Relaxed point defects in ZnSb2O6 (P42/mnm)

Each is one defect in a periodic cell, named by the atoms that it adds and removes. Nearby atoms may have rearranged, and its site needn't be the most stable one. Unless it was free, the lattice is the bulk crystal's, which may come from another functional.

O in place of one Sb atom (O61Sb19Zn10, charge +1, atomic moments summing to 3.4 μB), loosely relaxed in r2SCAN:
90
Lattice="-4.6817 0 -9.2949 -4.6817 -9.3635 0 -9.3635 4.6817 0" pbc="T T T"
Zn -9.378 0.007 -9.225
Zn -4.699 0.022 -9.197
Sb -7.028 -2.379 -7.763
Sb -16.366 -2.3 -7.778
Sb -11.665 2.312 -7.758
O -10.319 -8.4 -7.682
Sb -11.733 -7.006 -7.747
O -13.141 -5.616 -7.677
O -8.452 -5.615 -7.724
O -10.31 -3.764 -7.693
O -14.967 -3.728 -7.725
Sb -11.702 -2.352 -7.742
O -8.438 -0.958 -7.708
O -13.086 -0.927 -7.697
O -14.959 0.911 -7.725
O -10.273 0.928 -7.654
O -13.087 3.721 -7.706
O -7.847 -7.897 -6.281
O -10.79 -6.103 -6.251
O -12.649 -3.269 -6.263
O -7.967 -3.319 -6.282
O -6.145 -1.508 -6.28
O -15.433 -1.376 -6.285
O -10.76 -1.417 -6.264
O -12.627 1.43 -6.267
O -7.941 1.388 -6.254
O -10.797 3.294 -6.268
Sb -9.372 -4.709 -6.224
Sb -14.085 -4.643 -6.224
Sb -14.029 0.02 -6.232
Sb -9.321 -0.049 -6.205
O -4.675 -0.005 -5.476
Zn -7.017 -6.99 -4.678
Zn -11.798 -6.943 -4.678
O -8.485 -5.585 -4.657
O -13.223 -5.537 -4.655
O -14.968 -3.762 -4.661
O -10.256 -3.815 -4.665
O -5.559 -3.781 -4.668
Zn -7.019 -2.375 -4.682
Zn -11.706 -2.34 -4.666
O -13.15 -0.862 -4.666
O -10.199 0.854 -4.656
Zn -11.617 2.266 -4.686
O -8.449 -0.925 -4.646
O -3.892 -0.8 -4.619
O -5.463 0.784 -4.623
O -10.764 -6.135 -3.073
O -6.098 -6.089 -3.066
Sb -9.367 -4.686 -3.113
Sb -4.679 -4.675 -3.113
Sb -14.089 -4.647 -3.089
O -12.655 -3.272 -3.063
O -7.945 -3.274 -3.064
O -3.286 -3.223 -3.075
O -10.763 -1.414 -3.056
Sb -9.331 -0.036 -3.098
O -7.893 1.367 -3.076
O -10.842 3.319 -3.08
O -7.971 -7.978 -3.019
O -6.07 -1.395 -3.016
Sb -4.681 -0.004 -2.885
O -10.252 0.947 -1.654
O -5.627 -8.412 -1.601
Sb -7.023 -7.003 -1.564
O -8.437 -5.61 -1.634
O -3.742 -5.604 -1.645
O -10.312 -3.763 -1.644
O -5.611 -3.756 -1.632
Sb -7.024 -2.365 -1.562
Sb -2.306 -2.36 -1.577
Sb -11.713 -2.348 -1.592
O -8.417 -0.95 -1.615
Sb -7.061 2.372 -1.571
O -8.478 3.744 -1.636
O -3.73 -0.962 -1.518
O -5.638 0.96 -1.523
O -10.826 -6.123 -0.02
O -6.159 -6.111 -0.01
Zn -9.365 -4.683 -0.021
Zn -4.688 -4.682 -0.021
O -3.201 -3.26 -0.035
O -12.586 -3.221 -0.018
O -7.91 -3.239 -0.009
O -6.135 -1.475 -0.009
O -1.441 -1.474 -0.012
O -10.817 -1.444 -0.049
Zn -9.346 -0.012 -0.018
O -7.902 1.449 -0.015
O -3.252 1.479 -0.014

O in place of one Sb atom (O61Sb19Zn10, charge -1, atomic moments summing to 1.7 μB), loosely relaxed in r2SCAN:
90
Lattice="-4.6817 0 -9.2949 -4.6817 -9.3635 0 -9.3635 4.6817 0" pbc="T T T"
Zn -9.393 0.027 -9.237
Zn -4.688 0.001 -9.09
Sb -11.706 -7.038 -7.757
Sb -11.715 2.369 -7.759
O -10.361 -8.386 -7.718
O -13.11 -5.624 -7.679
O -8.456 -5.623 -7.729
O -10.324 -3.762 -7.703
O -14.927 -3.742 -7.724
Sb -16.386 -2.351 -7.738
Sb -11.703 -2.349 -7.743
Sb -7.013 -2.344 -7.736
O -13.076 -0.927 -7.703
O -8.474 -0.947 -7.711
O -14.948 0.929 -7.726
O -10.313 0.948 -7.667
O -13.056 3.71 -7.726
O -7.843 -7.883 -6.258
O -12.638 -3.275 -6.26
O -7.996 -3.335 -6.294
O -6.198 -1.484 -6.262
O -15.406 -1.356 -6.294
O -10.769 -1.412 -6.262
O -10.807 -6.08 -6.245
Sb -14.063 -4.668 -6.214
Sb -9.376 -4.718 -6.233
Sb -14.025 0.026 -6.231
Sb -9.351 -0.015 -6.214
O -12.607 1.402 -6.247
O -7.983 1.416 -6.244
O -10.753 3.267 -6.245
O -4.683 0.007 -5.523
Zn -11.775 -6.966 -4.683
Zn -7.021 -7.014 -4.701
O -8.487 -5.575 -4.654
O -10.261 -3.809 -4.664
O -5.551 -3.793 -4.651
Zn -7.017 -2.356 -4.705
Zn -11.706 -2.343 -4.657
O -13.138 -0.87 -4.659
O -8.487 -0.913 -4.651
Zn -11.647 2.297 -4.683
O -13.19 -5.547 -4.636
O -14.922 -3.773 -4.641
O -3.895 -0.799 -4.638
O -5.472 0.792 -4.635
O -10.233 0.863 -4.645
O -10.757 -6.135 -3.073
O -6.088 -6.097 -3.066
Sb -14.069 -4.656 -3.072
Sb -9.368 -4.681 -3.119
Sb -4.675 -4.686 -3.113
O -7.947 -3.269 -3.067
O -3.286 -3.23 -3.062
Sb -9.345 -0.027 -3.102
O -7.903 1.366 -3.077
O -10.832 3.309 -3.067
O -7.965 -7.979 -3.022
O -12.641 -3.271 -3.042
O -10.766 -1.415 -3.039
O -6.075 -1.393 -3.02
Sb -4.674 -0.006 -2.927
O -8.424 -5.605 -1.653
O -5.62 -8.422 -1.593
Sb -7.015 -7.014 -1.57
O -3.733 -5.6 -1.637
O -10.298 -3.761 -1.64
O -5.608 -3.75 -1.635
Sb -11.706 -2.35 -1.564
Sb -7.023 -2.359 -1.572
Sb -2.317 -2.356 -1.56
O -8.427 -0.95 -1.62
O -10.268 0.941 -1.648
O -5.638 0.944 -1.561
Sb -7.05 2.363 -1.573
O -8.461 3.731 -1.635
O -3.741 -0.96 -1.539
O -10.781 -6.156 -0.049
O -6.174 -6.089 -0.035
Zn -9.342 -4.704 -0.019
Zn -4.684 -4.685 -0.016
O -12.579 -3.232 -0.025
O -7.905 -3.235 -0.019
O -3.207 -3.246 -0.014
O -10.817 -1.459 -0.016
O -6.139 -1.47 -0.017
O -1.453 -1.467 -0.023
Zn -9.358 -0.008 -0.009
O -7.882 1.422 -0.041
O -3.281 1.496 -0.04

O in place of one Sb atom (O61Sb19Zn10, charge -3), loosely relaxed in r2SCAN:
90
Lattice="-4.6817 0 -9.2949 -4.6817 -9.3635 0 -9.3635 4.6817 0" pbc="T T T"
O -7.905 -3.224 -9.26
O -7.84 1.433 -9.268
Zn -13.924 4.512 -9.174
Sb -16.381 -2.319 -7.781
O -10.099 -8.24 -7.732
Sb -11.7 -6.961 -7.734
O -13.11 -5.58 -7.7
O -8.479 -5.645 -7.702
O -14.98 -3.74 -7.67
O -10.328 -3.747 -7.697
Sb -11.728 -2.346 -7.745
Sb -7.009 -2.306 -7.695
O -13.163 -0.987 -7.691
O -8.53 -0.959 -7.716
O -15.001 0.873 -7.704
O -10.311 0.938 -7.703
Sb -11.732 2.361 -7.743
O -13.022 3.677 -7.738
O -9.485 -8.324 -6.408
O -7.958 -8.006 -6.366
O -12.651 -3.289 -6.258
O -7.994 -3.321 -6.258
O -15.48 -1.422 -6.254
O -10.806 -1.403 -6.266
O -6.169 -1.395 -6.315
O -12.586 1.306 -6.262
O -7.947 1.418 -6.299
O -10.679 3.204 -6.252
O -10.847 -5.995 -6.243
Sb -14.063 -4.702 -6.187
Sb -9.377 -4.672 -6.207
Sb -14.057 0.011 -6.212
Sb -9.376 0.017 -6.229
Zn -7.07 -7.081 -4.658
O -8.515 -5.614 -4.663
Zn -11.713 -2.344 -4.665
Zn -6.893 -2.169 -4.711
O -13.19 -0.913 -4.651
O -10.277 0.906 -4.664
Zn -11.781 2.399 -4.661
O -13.138 -5.565 -4.632
O -14.928 -3.812 -4.625
O -10.258 -3.8 -4.636
O -5.579 -3.813 -4.644
O -8.533 -0.877 -4.648
Zn -7.002 2.299 -4.631
O -3.713 -0.923 -4.527
O -5.773 0.88 -4.413
Sb -4.675 -0.034 -3.211
O -6.083 -6.1 -3.052
Sb -9.352 -4.696 -3.095
Sb -4.693 -4.688 -3.092
O -12.636 -3.284 -3.051
O -7.956 -3.3 -3.075
O -10.807 -1.395 -3.058
Sb -9.403 0.027 -3.098
O -7.923 -7.944 -3.02
O -10.784 -6.042 -3.013
Sb -14.029 -4.714 -3.049
O -3.26 -3.337 -3.001
O -6.101 -1.472 -2.998
O -8.057 1.457 -2.992
O -10.703 3.223 -2.991
O -5.569 -8.436 -1.572
Sb -6.998 -7.046 -1.567
O -8.408 -5.617 -1.618
O -3.772 -5.645 -1.609
O -5.634 -3.775 -1.603
O -10.272 -3.717 -1.622
Sb -7.058 -2.364 -1.581
Sb -11.709 -2.346 -1.582
O -8.48 -0.962 -1.64
O -3.757 -0.937 -1.593
O -10.354 0.902 -1.594
O -5.577 0.899 -1.614
Sb -6.97 2.288 -1.565
O -8.36 3.749 -1.596
Sb -2.371 -2.324 -1.542
O -10.732 -6.205 -0.039
O -6.164 -6.083 -0.027
Zn -9.396 -4.699 -0.011
Zn -4.674 -4.656 -0.004
O -12.562 -3.232 -0.032
O -7.937 -3.244 -0.011
O -6.187 -1.471 -0.014
O -1.468 -1.45 -0.009
O -10.819 -1.441 -0.029
Zn -9.35 0.026 -0.012
Zn -4.7 0 -0.032
O -7.849 1.374 -0.042

O in place of one Sb atom (O61Sb19Zn10, charge +2, atomic moments summing to 2.4 μB), loosely relaxed in r2SCAN:
90
Lattice="-4.6817 0 -9.2949 -4.6817 -9.3635 0 -9.3635 4.6817 0" pbc="T T T"
Zn -4.693 0.015 -9.255
Zn -9.36 -0.026 -9.197
Sb -7.069 -2.436 -7.795
Sb -16.328 -2.267 -7.81
O -5.751 0.891 -7.756
Sb -11.652 2.318 -7.753
O -12.971 3.821 -7.778
Sb -11.772 -6.986 -7.749
O -13.156 -5.594 -7.685
O -8.451 -5.626 -7.704
O -15.038 -3.757 -7.689
O -10.324 -3.782 -7.696
Sb -11.702 -2.353 -7.739
O -13.068 -0.91 -7.693
O -8.353 -0.931 -7.652
O -14.947 0.933 -7.704
O -10.273 0.915 -7.656
O -8.059 -7.701 -6.344
O -10.774 -6.147 -6.259
O -12.664 -3.262 -6.267
O -7.993 -3.331 -6.294
O -6.028 -1.613 -6.327
O -15.41 -1.366 -6.303
O -10.741 -1.428 -6.267
O -12.654 1.477 -6.267
Sb -9.4 -4.708 -6.216
Sb -14.085 -4.648 -6.212
Sb -14.007 0.014 -6.22
Sb -9.33 -0.034 -6.189
O -7.967 1.414 -6.242
O -10.771 3.27 -6.249
O -4.604 0 -5.433
Zn -7.004 -6.952 -4.684
Zn -11.829 -6.93 -4.67
O -8.498 -5.587 -4.662
O -14.997 -3.774 -4.667
O -10.273 -3.824 -4.657
O -5.547 -3.776 -4.669
Zn -7.051 -2.416 -4.67
Zn -11.705 -2.338 -4.668
O -13.134 -0.857 -4.66
O -8.418 -0.911 -4.655
Zn -11.599 2.25 -4.678
O -13.218 -5.52 -4.646
O -3.865 -0.791 -4.596
O -5.433 0.748 -4.645
O -10.201 0.842 -4.638
O -10.762 -6.151 -3.074
O -6.099 -6.083 -3.059
Sb -9.377 -4.692 -3.106
Sb -4.674 -4.676 -3.11
Sb -14.096 -4.636 -3.094
O -12.666 -3.262 -3.069
O -7.954 -3.284 -3.05
O -3.286 -3.221 -3.077
O -10.75 -1.418 -3.061
Sb -9.317 -0.044 -3.092
O -7.881 1.359 -3.073
O -10.839 3.319 -3.078
O -7.987 -7.98 -3.022
O -6.06 -1.395 -3.017
Sb -4.687 -0.004 -2.834
O -5.636 -8.418 -1.594
Sb -7.031 -7.002 -1.569
O -8.453 -5.621 -1.63
O -3.742 -5.604 -1.641
O -10.325 -3.771 -1.639
O -5.608 -3.755 -1.632
Sb -7.02 -2.37 -1.558
Sb -2.297 -2.371 -1.582
Sb -11.711 -2.342 -1.605
O -8.399 -0.949 -1.612
O -10.236 0.945 -1.649
Sb -7.062 2.371 -1.568
O -8.481 3.747 -1.642
O -3.718 -0.969 -1.492
O -5.64 0.963 -1.488
O -3.221 -3.299 -0.058
O -10.79 -1.422 -0.07
O -10.832 -6.105 -0.02
O -6.185 -6.101 -0.01
Zn -9.376 -4.664 -0.022
Zn -4.714 -4.705 -0.027
O -12.576 -3.196 -0.025
O -7.92 -3.229 -0.003
O -6.118 -1.491 0
O -1.455 -1.501 -0.006
Zn -9.31 -0.005 -0.018
O -7.887 1.445 -0.01
O -3.249 1.457 -0.012

O in place of one Sb atom (O61Sb19Zn10, charge -2, atomic moments summing to 0.9 μB), loosely relaxed in r2SCAN:
90
Lattice="-4.6817 0 -9.2949 -4.6817 -9.3635 0 -9.3635 4.6817 0" pbc="T T T"
O -10.82 -6.113 -9.285
O -7.893 -3.221 -9.263
O -7.83 1.42 -9.246
Zn -13.92 4.516 -9.237
Sb -16.402 -2.317 -7.79
O -13.032 3.666 -7.794
O -10.044 -8.255 -7.684
Sb -11.714 -6.96 -7.711
O -13.117 -5.582 -7.686
O -8.463 -5.615 -7.714
O -15.028 -3.754 -7.67
O -10.337 -3.757 -7.688
Sb -11.735 -2.351 -7.744
Sb -7.003 -2.301 -7.696
O -13.177 -0.995 -7.689
O -8.528 -0.961 -7.713
O -15.004 0.873 -7.699
O -10.297 0.948 -7.701
Sb -11.733 2.349 -7.748
O -9.398 -8.625 -6.49
O -8.098 -7.874 -6.303
O -12.669 -3.291 -6.261
O -7.987 -3.308 -6.256
O -15.506 -1.447 -6.251
O -10.817 -1.402 -6.268
O -6.17 -1.379 -6.308
O -12.597 1.311 -6.263
O -7.931 1.401 -6.281
O -10.716 3.222 -6.251
O -10.793 -6.049 -6.235
Sb -14.084 -4.694 -6.189
Sb -9.363 -4.668 -6.206
Sb -14.064 0.001 -6.212
Sb -9.384 0.006 -6.227
Zn -11.718 -2.351 -4.668
Zn -6.903 -2.192 -4.712
O -13.201 -0.92 -4.653
O -8.53 -0.883 -4.653
O -10.266 0.915 -4.665
Zn -11.807 2.41 -4.664
Zn -7.051 -7.043 -4.614
O -13.158 -5.56 -4.64
O -8.497 -5.594 -4.649
O -14.947 -3.806 -4.626
O -10.262 -3.809 -4.639
O -5.584 -3.817 -4.645
O -3.754 -0.884 -4.568
Zn -7.033 2.339 -4.629
O -5.673 0.983 -4.433
Sb -4.638 -0.047 -3.163
Sb -14.043 -4.705 -3.058
Sb -9.347 -4.687 -3.09
Sb -4.689 -4.683 -3.09
O -12.642 -3.286 -3.05
O -7.949 -3.293 -3.071
O -10.813 -1.391 -3.064
Sb -9.398 0.02 -3.106
O -7.902 -7.96 -3
O -6.078 -6.098 -3.024
O -10.782 -6.049 -3.018
O -3.261 -3.317 -3.014
O -6.112 -1.426 -3.012
O -7.988 1.415 -3.023
O -10.736 3.244 -3.01
O -5.564 -8.439 -1.559
O -8.408 -5.622 -1.607
O -3.766 -5.63 -1.609
O -5.628 -3.755 -1.608
O -10.278 -3.72 -1.624
Sb -7.057 -2.352 -1.582
Sb -11.71 -2.34 -1.587
O -8.486 -0.964 -1.64
O -3.757 -0.952 -1.58
O -10.322 0.923 -1.607
O -5.558 0.911 -1.632
Sb -6.971 2.294 -1.561
O -8.381 3.723 -1.623
Sb -6.992 -7.044 -1.541
Sb -2.357 -2.331 -1.541
O -10.733 -6.205 -0.039
Zn -9.399 -4.691 -0.01
Zn -4.673 -4.636 -0.006
O -12.574 -3.23 -0.036
O -7.936 -3.244 -0.012
O -6.191 -1.464 -0.012
O -10.825 -1.444 -0.03
O -1.469 -1.439 -0.01
Zn -9.356 0.018 -0.012
Zn -4.702 -0.007 -0.024
O -7.837 1.356 -0.049

O in place of one Sb atom (O61Sb19Zn10, charge -4, atomic moments summing to 0.9 μB), loosely relaxed in r2SCAN:
90
Lattice="-4.6817 0 -9.2949 -4.6817 -9.3635 0 -9.3635 4.6817 0" pbc="T T T"
O -7.905 -3.226 -9.267
O -15.509 -1.445 -9.275
Zn -14.036 0.01 -9.292
Zn -13.882 4.528 -9.197
O -10.316 -8.316 -7.915
Sb -11.773 -6.954 -7.773
Sb -11.723 2.361 -7.757
O -13.034 3.654 -7.762
O -13.117 -5.555 -7.698
O -8.46 -5.608 -7.726
O -10.334 -3.753 -7.692
O -14.9 -3.722 -7.699
Sb -16.383 -2.352 -7.696
Sb -11.721 -2.35 -7.74
Sb -7.015 -2.333 -7.7
O -13.108 -0.959 -7.696
O -8.498 -0.936 -7.704
O -14.955 0.917 -7.714
O -10.309 0.938 -7.699
O -5.402 0.589 -6.637
O -7.862 -7.901 -6.283
O -10.817 -6.058 -6.287
O -8.011 -3.332 -6.263
O -6.194 -1.483 -6.262
O -10.788 -1.408 -6.259
O -15.406 -1.347 -6.252
O -12.559 1.317 -6.258
O -8.005 1.447 -6.298
O -10.688 3.225 -6.256
Sb -14.07 -4.677 -6.183
Sb -9.372 -4.713 -6.22
O -12.633 -3.283 -6.243
Sb -14.029 0.028 -6.21
Sb -9.385 0.015 -6.22
Zn -7.13 -7.143 -4.687
O -10.262 -3.803 -4.655
Zn -6.946 -2.257 -4.678
Zn -6.99 2.279 -4.667
Zn -11.772 2.409 -4.658
O -13.13 -5.57 -4.641
O -8.503 -5.579 -4.642
O -14.883 -3.795 -4.6
O -5.532 -3.787 -4.626
Zn -11.705 -2.346 -4.642
O -13.142 -0.89 -4.639
O -8.533 -0.873 -4.64
O -10.277 0.906 -4.65
O -3.757 -0.986 -4.499
O -5.596 1.087 -4.336
Sb -4.66 -0.021 -3.2
O -6.074 -6.081 -3.063
Sb -9.361 -4.678 -3.097
Sb -4.671 -4.692 -3.089
O -7.951 -3.284 -3.068
Sb -9.399 0.028 -3.083
O -7.866 -7.985 -3
O -10.825 -5.982 -2.998
Sb -14.007 -4.709 -3.046
O -3.228 -3.353 -2.983
O -12.6 -3.292 -3.02
O -10.801 -1.388 -3.029
O -6.14 -1.416 -3.006
O -8.021 1.427 -3.012
O -10.708 3.245 -2.991
O -5.546 -8.416 -1.578
Sb -6.984 -7.027 -1.584
O -3.771 -5.651 -1.596
O -8.409 -5.607 -1.642
O -5.613 -3.75 -1.613
O -10.244 -3.688 -1.613
Sb -7.041 -2.346 -1.574
O -8.484 -0.966 -1.622
O -3.768 -0.956 -1.581
O -10.326 0.924 -1.581
O -5.571 0.898 -1.589
Sb -6.954 2.283 -1.574
O -8.381 3.714 -1.596
Sb -11.698 -2.338 -1.534
Sb -2.362 -2.316 -1.539
O -7.835 1.367 -0.054
O -10.731 -6.192 -0.047
O -6.176 -6.074 -0.038
Zn -9.385 -4.688 -0.022
Zn -4.677 -4.663 -0.001
O -12.547 -3.243 -0.01
O -7.911 -3.242 -0.017
O -6.163 -1.472 -0.004
O -1.472 -1.444 0.001
Zn -4.691 0 -0.026
O -3.255 1.501 -0.036

Zn in place of one O atom (O59Sb20Zn11, charge +2), relaxed in r2SCAN:
90
Lattice="-4.6817 0 -9.2949 -4.6817 -9.3635 0 -9.3635 4.6817 0" pbc="T T T"
O -10.853 -6.103 -9.294
Zn -13.824 -4.688 -9.289
Zn -9.429 -4.633 -9.293
O -7.941 -3.253 -9.294
Zn -5.209 0.031 -9.291
O -7.84 1.416 -9.293
O -13.03 3.847 -7.787
O -10.232 -8.346 -7.674
Sb -11.712 -6.993 -7.722
O -13.136 -5.629 -7.671
O -8.471 -5.595 -7.686
O -15.018 -3.779 -7.738
O -10.311 -3.721 -7.668
Sb -7.059 -2.395 -7.719
Sb -16.391 -2.261 -7.7
Sb -11.697 -2.297 -7.737
O -13.11 -0.9 -7.686
O -8.415 -0.944 -7.684
O -15.001 0.911 -7.682
O -10.26 0.942 -7.697
Sb -11.689 2.288 -7.713
O -12.675 -3.247 -6.29
O -10.773 -1.378 -6.254
O -6.046 -1.401 -6.316
O -7.924 1.393 -6.264
O -12.67 1.452 -6.253
O -10.787 3.284 -6.264
O -7.935 -7.949 -6.232
O -10.795 -6.066 -6.249
Sb -14.063 -4.666 -6.199
Sb -9.395 -4.664 -6.188
O -7.968 -3.277 -6.226
O -15.444 -1.407 -6.241
Sb -14.048 0.015 -6.202
Sb -9.34 -0.001 -6.205
Sb -4.65 0.006 -6.206
Zn -11.689 -7.018 -4.654
O -13.161 -5.562 -4.65
O -5.587 -3.781 -4.66
Zn -11.727 -2.333 -4.681
O -3.768 -0.885 -4.658
O -10.235 0.899 -4.661
O -5.547 0.884 -4.652
Zn -7.035 -7.013 -4.628
O -8.505 -5.559 -4.638
O -14.937 -3.797 -4.633
O -10.276 -3.783 -4.635
Zn -7.015 -2.32 -4.647
O -13.174 -0.872 -4.649
O -8.459 -0.873 -4.646
Zn -11.662 2.367 -4.631
Sb -14.018 -4.672 -3.089
Sb -9.381 -4.666 -3.088
Sb -4.715 -4.662 -3.106
O -12.632 -3.254 -3.065
O -3.277 -3.284 -3.069
O -10.761 -1.401 -3.068
O -6.086 -1.385 -3.052
Sb -9.361 0.013 -3.104
Sb -4.657 -0.006 -3.099
O -7.929 -7.971 -3.025
O -10.789 -6.08 -3.027
O -6.117 -6.064 -3.043
O -7.989 -3.251 -3.013
O -7.987 1.451 -3.044
O -10.723 3.276 -2.975
O -5.555 -8.35 -1.615
Sb -7.032 -6.994 -1.568
O -8.457 -5.628 -1.614
O -3.792 -5.596 -1.607
O -10.34 -3.772 -1.555
O -5.626 -3.719 -1.625
Sb -2.376 -2.398 -1.573
Sb -11.705 -2.25 -1.608
Sb -7.017 -2.301 -1.569
O -8.427 -0.901 -1.619
O -3.732 -0.947 -1.62
O -10.317 0.907 -1.62
O -5.582 0.936 -1.608
Sb -7.005 2.286 -1.582
O -13.029 -5.519 -1.515
O -10.837 -6.093 0
Zn -11.997 -4.444 -0.014
O -7.89 -3.175 -0.003
O -1.481 -1.572 0
O -10.853 -1.404 -0.005
O -6.131 -1.424 -0.006
Zn -9.362 0.016 -0.004
Zn -4.644 -0.028 -0.007
O -7.884 1.452 -0.002

Zn in place of one O atom (O59Sb20Zn11, charge +4), loosely relaxed in r2SCAN:
90
Lattice="-4.6817 0 -9.2949 -4.6817 -9.3635 0 -9.3635 4.6817 0" pbc="T T T"
O -10.844 -1.455 -9.291
O -6.124 -1.485 -9.291
O -7.865 1.413 -9.291
Sb -16.251 -2.174 -7.931
Sb -7.1 -2.415 -7.817
Sb -11.746 -2.334 -7.754
Sb -11.624 2.327 -7.78
Sb -11.658 -7.048 -7.745
O -13.06 -5.61 -7.708
O -10.364 -3.794 -7.722
O -8.452 -0.989 -7.724
O -13.147 -0.917 -7.699
O -14.989 0.939 -7.746
O -10.282 0.894 -7.706
O -13.003 3.822 -7.673
O -10.13 -8.415 -7.606
O -8.492 -5.767 -7.638
O -15.146 -3.764 -7.615
O -7.994 -3.326 -6.32
O -12.725 -3.244 -6.277
O -6.202 -1.553 -6.272
O -10.805 -1.428 -6.277
O -15.504 -1.313 -6.342
Sb -14.022 0.11 -6.264
O -7.911 1.328 -6.321
O -12.625 1.471 -6.287
O -10.696 3.213 -6.293
O -10.736 -6.156 -6.194
Sb -14.021 -4.736 -6.241
Sb -9.426 -4.644 -6.24
Sb -4.817 -0.301 -6.238
Sb -9.365 -0.056 -6.244
Zn -5.85 -6.812 -4.651
O -13.136 -5.553 -4.661
O -8.406 -5.425 -4.674
O -15.015 -3.966 -4.681
O -10.284 -3.784 -4.659
O -5.563 -3.752 -4.677
Zn -7.133 -2.442 -4.659
Zn -11.716 -2.319 -4.691
O -13.343 -0.968 -4.675
O -8.463 -0.914 -4.685
O -3.743 -0.912 -4.701
O -5.534 0.784 -4.691
O -10.2 0.868 -4.687
Zn -11.597 2.324 -4.676
Zn -7.256 2.266 -4.694
Zn -9.119 -7.083 -4.324
O -7.979 -8.048 -3.056
O -10.642 -6.174 -3.134
Sb -14.03 -4.739 -3.081
Sb -9.39 -4.563 -3.063
Sb -4.687 -4.571 -3.072
O -12.715 -3.243 -3.111
O -3.251 -3.241 -3.092
O -6.081 -1.488 -3.08
O -10.772 -1.419 -3.107
Sb -9.343 -0.031 -3.128
O -7.924 1.389 -3.06
O -6.114 -5.995 -2.977
O -7.974 -3.241 -3.019
Sb -4.638 -0.204 -3.026
O -10.75 3.247 -3.042
O -8.448 -5.632 -1.659
O -3.752 -5.57 -1.655
Sb -11.751 -2.31 -1.658
O -10.25 0.916 -1.656
O -5.587 0.867 -1.652
O -5.615 -8.441 -1.643
Sb -7.04 -7.043 -1.568
O -13.017 -5.604 -1.635
O -10.382 -3.759 -1.61
O -5.629 -3.714 -1.587
Sb -2.279 -2.396 -1.571
O -3.713 -1.022 -1.552
O -8.397 -0.912 -1.647
Sb -6.962 2.308 -1.594
Sb -7.037 -2.327 -1.539
O -10.763 -1.374 -0.163
O -3.215 -3.326 -0.061
Zn -9.283 0.052 -0.05
O -10.749 -6.157 -0.042
O -6.117 -6.181 -0.01
Zn -14.005 -4.668 -0.025
Zn -9.338 -4.706 -0.023
Zn -4.72 -4.723 -0.022
O -12.575 -3.153 -0.039
O -7.976 -3.207 -0.004
Zn -4.679 -0.006 0.001
O -7.871 1.485 -0.022

Zn in place of one O atom (O59Sb20Zn11, charge +3, atomic moments summing to 0.7 μB), loosely relaxed in r2SCAN:
90
Lattice="-4.6817 0 -9.2949 -4.6817 -9.3635 0 -9.3635 4.6817 0" pbc="T T T"
O -10.859 -6.094 -9.289
Zn -13.732 -4.719 -9.279
Zn -9.453 -4.615 -9.287
Zn -16.486 -4.498 -9.292
O -7.852 1.427 -9.29
O -15.087 -3.777 -7.772
O -12.984 3.878 -7.808
O -10.209 -8.357 -7.702
Sb -11.7 -7.008 -7.721
O -8.466 -5.578 -7.678
O -10.338 -3.725 -7.66
Sb -7.067 -2.401 -7.724
Sb -11.704 -2.282 -7.746
O -13.13 -0.889 -7.696
O -8.415 -0.947 -7.688
O -15.043 0.857 -7.69
O -10.267 0.92 -7.697
Sb -11.674 2.274 -7.716
O -13.128 -5.625 -7.649
Sb -16.378 -2.202 -7.607
O -10.782 -6.08 -6.251
O -12.725 -3.227 -6.315
O -10.783 -1.378 -6.26
O -6.021 -1.424 -6.337
O -7.916 1.388 -6.268
O -12.687 1.48 -6.261
O -10.78 3.277 -6.265
O -7.944 -7.929 -6.219
Sb -14.073 -4.674 -6.189
Sb -9.414 -4.652 -6.175
O -7.987 -3.267 -6.224
O -15.41 -1.409 -6.173
Sb -14.038 0.036 -6.195
Sb -9.336 -0.006 -6.209
Sb -4.653 0.003 -6.215
Zn -11.686 -7.017 -4.658
O -5.6 -3.77 -4.662
Zn -11.756 -2.337 -4.722
Zn -7.027 -2.32 -4.655
O -8.442 -0.855 -4.651
O -3.756 -0.878 -4.67
O -10.231 0.91 -4.672
O -5.549 0.877 -4.659
Zn -7.053 -7.02 -4.586
O -13.147 -5.546 -4.642
O -8.509 -5.545 -4.635
O -14.95 -3.808 -4.626
O -10.308 -3.788 -4.622
O -13.165 -0.846 -4.643
Zn -11.661 2.369 -4.626
Sb -14.018 -4.675 -3.078
Sb -9.396 -4.669 -3.085
Sb -4.731 -4.646 -3.111
O -3.289 -3.274 -3.072
O -12.641 -3.233 -3.073
O -10.728 -1.399 -3.135
O -6.095 -1.393 -3.064
Sb -9.35 0.035 -3.118
Sb -4.658 -0.016 -3.109
O -7.933 -7.975 -3.011
O -10.787 -6.083 -3.021
O -6.11 -6.07 -3.03
O -8.035 -3.235 -3
O -8.006 1.487 -3.038
O -10.696 3.251 -2.96
Sb -11.689 -2.189 -1.699
O -5.54 -8.36 -1.594
Sb -7.024 -7.005 -1.559
O -8.456 -5.623 -1.622
O -3.788 -5.582 -1.608
O -5.648 -3.72 -1.627
Sb -2.384 -2.404 -1.57
Sb -7.026 -2.288 -1.576
O -8.443 -0.889 -1.617
O -3.731 -0.95 -1.628
O -10.355 0.856 -1.616
O -5.596 0.908 -1.619
Sb -6.991 2.274 -1.578
O -12.987 -5.481 -1.486
O -10.412 -3.767 -1.512
O -10.758 -6.168 0.001
O -3.277 -3.254 0
O -7.912 -3.15 -0.007
O -1.476 -1.59 -0.001
O -10.932 -1.47 -0.004
O -6.136 -1.422 -0.013
Zn -9.361 0.029 -0.008
Zn -4.636 -0.032 -0.014
Zn -0.433 -0.031 -0.001
O -7.9 1.468 -0.002
